Relaxed crystal structures

Y2Mo2O7 (Fd-3m), relaxed in HSE06:
{"group": "Fd-3m", "origin": 2, "cell": {"a": 10.247}, "sites": [["Y", "16c", 0, 0, 0], ["Mo", "16d", 0.5, 0.5, 0.5], ["O", "8a", 0.125, 0.125, 0.125], ["O", "48f", 0.4134, 0.125, 0.125]]}

LiMo2O4 (P4122), relaxed in r2SCAN+U:
{"group": "P4_122", "cell": {"a": 6.142, "c": 8.845}, "sites": [["Li", "4c", 0.256, 0.256, 0.375], ["Mo", "4a", 0, 0.2445, 0], ["Mo", "4b", 0.5, 0.2437, 0], ["O", "8d", 0.9834, 0.7386, 0.2585], ["O", "8d", 0.5269, 0.2614, 0.2378]]}

NbMoO4 (I41md), relaxed in r2SCAN:
{"group": "I4_1md", "cell": {"a": 6.777, "c": 6.173}, "sites": [["Mo", "4a", 0, 0, 0], ["Nb", "4a", 0, 0, 0.5102], ["O", "8b", 0, 0.301, 0.9836], ["O", "8b", 0, 0.3021, 0.5078]]}
